Crystal record: Rb4HCl3 (I4/mmm)

Rb4HCl3 was derived from Rb4HCl3 (P4/mmm; itself a randomly generated crystal) by rearranging the H and Cl atoms into a pattern of space group I4/mmm.

How was it computed?
We optimised the atoms and lattice with plane-wave PBEsol in Quantum ESPRESSO, keeping the symmetry. We then ran the hybrid HSE06 (VASP) on the result. For comparison we relaxed it with the machine-learned potential PET-OMat-S.

Computing times, on virtual CPUs of a shared server
Method | k-points | One run
PBEsol (Quantum ESPRESSO) | 4×4×4 | 2.7 min on 6 CPUs
MS2 (VASP) | 4×4×4 | not given
HSE06 (VASP) | 2×2×2 | not given
PET-OMat-S | n/a | under 1 s on 1 CPU
One run is the wall time to compute the 16-atom cell from scratch, at fixed geometry with those k-points, plus any analysis of its bands, orbitals and charges, which differs between methods.

Where are the atoms?
The crystal is tetragonal (I4/mmm). Its primitive cell in POSCAR format:
Rb4HCl3
1.0
4.5643 0 -4.5643
-4.5643 0 -4.5643
0 12.8385 4.5643
H Cl Rb
2 6 8
Direct
0.2486 0.7486 0.4971
0.0014 0.5014 0.0029
0.7526 0.2526 0.5053
0.375 0.375 0.75
0.875 0.875 0.75
0.125 0.125 0.25
0.625 0.625 0.25
0.4974 0.9974 0.9947
0.125 0.625 0.25
0.625 0.125 0.25
0.2501 0.2501 0.5002
0.7501 0.7501 0.5002
0.3666 0.8666 0.7332
0.8834 0.3834 0.7668
0.9999 0.9999 0.9998
0.4999 0.4999 0.9998

What does the calculation predict?
Property | Method and value
Band gap (eV) | PBEsol gives 3.34, HSE06 gives 4.54
Formation energy (eV/atom) | PBEsol gives −1.533, PET-OMat-S gives −1.598
Volume per atom (Å³) | PBEsol gives 33.43, PET-OMat-S gives 35.95
Bulk modulus (GPa) | PET-OMat-S gives 13
Harmonic-mean electron mass (m_e) | PBEsol gives 0.804
Harmonic-mean hole mass (m_e) | PBEsol gives 2.38

In PBEsol the gap is indirect; the valence edge is mainly H s.

What is known of its stability?
At 0 K, PET-OMat-S finds no imaginary vibration in a supercell of 64 atoms.